Relaxed point defects in Ag2CdSiSe3S (Cm)

Each is one defect in a periodic cell, named by the atoms that it adds and removes. Nearby atoms may have rearranged, and its site needn't be the most stable one. Unless it was free, the lattice is the bulk crystal's, which may come from another functional.

One interstitial Co atom (Ag12Cd6CoS6Se18Si6, charge +3, atomic moments summing to 3.5 μB), loosely relaxed in r2SCAN+rVV10:
49
Lattice="3.9692 8.1486 -5.9284 4.0808 8.1486 5.9443 8.05 -8.1486 0.016" pbc="T T T"
S 11.85 -0.104 -4.321
S 7.777 4.102 -4.349
Si 10.117 -0.064 -3.083
Cd 10.025 4.004 -3.1
Si 6.048 4.088 -3.1
Cd 6.035 8.083 -3.06
Si 13.912 3.921 -3.038
Se 5.929 -2.259 -1.718
Se 9.954 1.753 -1.708
Se 6.02 2.272 -1.721
Se 13.945 5.855 -1.743
Se 10.017 6.285 -1.726
Se 10 -1.821 -1.614
Se 2.026 1.84 -1.607
Se 6.001 5.854 -1.634
Se 10.032 9.86 -1.632
Se 5.899 10.324 -1.606
Ag 7.936 -6.427 -0.052
Ag 7.881 -1.974 -0.051
Ag 7.967 14.389 -0.145
Ag 7.937 1.888 -0.002
Ag 11.836 2.188 -0.011
Ag 4.075 2.341 -0.013
Ag 3.95 5.878 -0.008
Ag 8.005 6.342 -0.046
Ag 7.963 10.13 -0.039
Ag 3.98 -2.105 0.059
Ag 11.86 5.91 0.069
Ag 11.976 10.329 0.058
Se 8.438 4.103 1.341
Se 8.281 -4.187 1.366
Se 4.284 0.102 1.421
Se 12.428 8.102 1.4
Se 8.34 12.274 1.422
S 7.803 -0.05 1.533
Se 4.373 8.11 1.534
S 11.946 4.015 1.65
S 7.959 8.221 1.581
S 3.781 4.081 1.799
Si 6.096 -0.046 2.823
Si 10.177 4.08 2.846
Cd 9.952 0.149 2.855
Cd 6.362 3.87 2.887
Co 4.035 6.085 2.885
Cd 10.231 8.148 2.857
Si 6.293 8.276 2.862
Cd 6.158 12.243 2.908
Se 6.115 6.344 4.148
Se 10.043 2.314 4.297

One interstitial Co atom (Ag12Cd6CoS6Se18Si6, charge +1, atomic moments summing to 1.9 μB), loosely relaxed in r2SCAN+rVV10:
49
Lattice="3.9692 8.1486 -5.9284 4.0808 8.1486 5.9443 8.05 -8.1486 0.016" pbc="T T T"
S 7.815 3.987 -4.392
S 3.99 8.136 -4.204
Si 6.097 4.062 -3.133
Cd 10.08 4.063 -3.126
Si 10.236 0.001 -2.897
Cd 6.423 8.149 -2.946
Cd 5.606 0 -2.732
Se 1.92 1.827 -1.731
Se 5.985 5.867 -1.727
Se 14.094 5.879 -1.739
Se 10.062 6.325 -1.733
Se 10.094 9.936 -1.69
Se 5.957 10.391 -1.661
Se 6.015 -2.312 -1.59
Se 10.068 -1.846 -1.622
Se 10.053 1.849 -1.624
Se 6.038 2.329 -1.632
Ag 3.901 2.182 -0.094
Ag 7.994 6.327 -0.112
Ag 12.13 6.296 -0.092
Ag 8.019 10.024 -0.089
Ag 7.903 -6.366 -0.025
Ag 3.881 -2.251 -0.026
Ag 8.026 -1.938 0.034
Ag 4 5.86 0.03
Ag 12.182 10.075 -0.043
Ag 7.913 14.447 0.021
Ag 8.017 1.974 0.054
Ag 11.998 2.283 0.09
Co 14.113 8.126 0.814
Se 4.455 -0.011 1.328
Se 4.333 8.142 1.331
Se 8.387 -4.139 1.41
Se 8.366 4.181 1.426
Se 8.373 12.196 1.395
S 7.916 0.007 1.562
S 3.874 3.985 1.628
S 11.899 4.246 1.562
S 7.784 8.161 1.571
Se 12.058 8.164 1.703
Si 6.196 -0.003 2.818
Cd 10.171 -0.013 2.768
Si 2.12 4.007 2.831
Si 10.18 4.145 2.815
Si 6.057 8.158 2.828
Cd 6.116 12.232 2.808
Cd 6.148 4.078 2.896
Se 10.127 2.268 4.152
Se 6.011 6.365 4.247

One interstitial Co atom (Ag12Cd6CoS6Se18Si6, charge -1), loosely relaxed in r2SCAN+rVV10:
49
Lattice="3.9692 8.1486 -5.9284 4.0808 8.1486 5.9443 8.05 -8.1486 0.016" pbc="T T T"
S 11.888 0.313 -4.261
S 7.766 4.145 -4.347
Si 10.112 0.06 -3.099
Cd 6.214 0.032 -3.046
Si 6.07 4.101 -3.037
Cd 9.999 4.086 -3.029
Si 9.991 8.054 -3.01
Cd 6.009 8.151 -2.853
Se 10.322 -1.78 -1.785
Se 6.023 -2.252 -1.66
Se 2.08 1.845 -1.689
Se 10.113 9.925 -1.679
Se 9.857 1.797 -1.625
Se 6.221 2.283 -1.64
Se 5.705 5.825 -1.594
Se 6.016 10.519 -1.635
Se 9.762 6.311 -1.536
Se 14.401 5.989 -1.388
Ag 12.021 5.721 -0.498
Ag 7.906 -6.242 -0.291
Ag 8.279 -2.213 -0.257
Ag 11.893 2.48 -0.157
Ag 3.894 -2.098 -0.073
Ag 4.149 2.104 -0.079
Ag 8.035 9.998 -0.069
Ag 7.621 6.312 0.036
Ag 12.001 10.253 0.174
Ag 8.434 14.625 0.326
Ag 8.136 1.568 0.42
Ag 10.993 -1.918 0.817
Se 8.389 4.066 1.344
Se 4.575 8.361 1.254
Se 12.457 7.986 1.378
Se 8.401 12.207 1.399
Se 8.212 -4.176 1.467
Se 4.202 0.002 1.522
S 3.93 3.994 1.557
S 11.894 4.212 1.617
S 8.026 8.17 1.646
S 7.742 -0.468 1.741
Co 9.03 -2.239 2.657
Cd 10.374 0.026 2.823
Cd 6.157 4.022 2.803
Si 10.14 4.129 2.832
Si 6.232 8.223 2.798
Cd 6.133 12.224 2.798
Si 2.239 4.194 2.881
Se 9.937 2.264 4.142
Se 6.045 6.363 4.13

One interstitial Co atom (Ag12Cd6CoS6Se18Si6, atomic moments summing to 1.1 μB), loosely relaxed in r2SCAN+rVV10:
49
Lattice="3.9692 8.1486 -5.9284 4.0808 8.1486 5.9443 8.05 -8.1486 0.016" pbc="T T T"
S 7.733 4.147 -4.365
S 11.899 0.252 -4.234
Si 10.112 0.048 -3.074
Cd 6.19 0.053 -3.071
Si 6.052 4.099 -3.031
Cd 9.94 4.095 -3.049
Cd 6.079 8.145 -2.888
Se 6 -2.22 -1.676
Se 10.239 -1.784 -1.723
Se 2.06 1.832 -1.663
Se 10.111 9.943 -1.69
Se 9.884 1.815 -1.643
Se 6.226 2.284 -1.641
Se 5.702 5.846 -1.612
Se 6.027 10.522 -1.643
Se 14.427 6.018 -1.485
Se 9.802 6.313 -1.54
Ag 12.074 5.781 -0.482
Ag 7.875 -6.396 -0.295
Ag 8.177 -2.2 -0.191
Ag 11.904 2.519 -0.17
Ag 3.881 -2.112 -0.086
Ag 4.152 2.096 -0.098
Ag 8.045 9.979 -0.068
Ag 7.63 6.298 0.011
Ag 11.95 10.219 0.207
Ag 8.16 1.617 0.365
Ag 8.423 14.557 0.363
Ag 11.095 -1.908 0.78
Se 8.399 4.081 1.344
Se 4.528 8.389 1.272
Se 12.465 7.97 1.39
Se 8.366 12.169 1.426
Se 8.194 -4.243 1.457
Se 4.286 -0.007 1.494
S 3.931 4.001 1.524
S 11.905 4.22 1.622
S 7.981 8.153 1.641
S 7.854 -0.374 1.789
Co 8.982 -2.309 2.603
Cd 6.174 4.048 2.796
Si 2.254 4.143 2.841
Si 10.149 4.151 2.833
Si 6.209 8.216 2.82
Cd 6.118 12.224 2.843
Si 6.065 -0.083 2.935
Cd 10.423 0.121 2.874
Se 6.007 6.357 4.145
Se 9.919 2.323 4.198

One interstitial Co atom (Ag12Cd6CoS6Se18Si6, charge +2, atomic moments summing to 2.8 μB), relaxed in r2SCAN+rVV10:
49
Lattice="3.9692 8.1486 -5.9284 4.0808 8.1486 5.9443 8.05 -8.1486 0.016" pbc="T T T"
S 11.839 -0.066 -4.294
S 7.788 4.121 -4.332
Cd 10.055 3.989 -3.106
Si 6.069 4.101 -3.074
Si 10.105 -0.045 -3.049
Si 13.938 3.94 -3.004
Cd 6.037 8.102 -3.045
Se 5.885 -2.241 -1.701
Se 9.969 1.772 -1.678
Se 6.01 2.28 -1.713
Se 13.958 5.872 -1.713
Se 10.034 6.268 -1.734
Se 9.98 -1.823 -1.616
Se 2.03 1.832 -1.612
Se 5.994 5.874 -1.631
Se 10.04 9.865 -1.608
Se 5.905 10.342 -1.595
Ag 7.857 -1.946 -0.054
Ag 7.987 14.412 -0.075
Ag 7.975 -6.386 -0.023
Ag 7.935 1.888 0.008
Ag 11.85 2.238 0.017
Ag 4.069 2.396 -0.001
Ag 3.922 5.83 -0.023
Ag 8.013 6.336 -0.047
Ag 7.958 10.123 -0.023
Ag 12.025 10.375 0.042
Ag 3.933 -2.074 0.088
Ag 11.854 5.989 0.099
Se 8.329 -4.141 1.374
Se 4.286 0.139 1.437
Se 8.455 4.106 1.351
Se 12.427 8.157 1.427
Se 8.361 12.271 1.43
S 7.791 -0.04 1.546
Se 4.382 8.128 1.515
S 7.956 8.208 1.575
S 11.952 4.061 1.667
S 3.806 4.093 1.838
Cd 9.951 0.163 2.846
Si 6.096 -0.04 2.851
Cd 6.39 3.858 2.904
Si 10.183 4.101 2.865
Co 4.003 6.135 2.884
Cd 10.22 8.16 2.872
Si 6.287 8.281 2.854
Cd 6.174 12.238 2.913
Se 6.1 6.355 4.132
Se 10.083 2.318 4.294
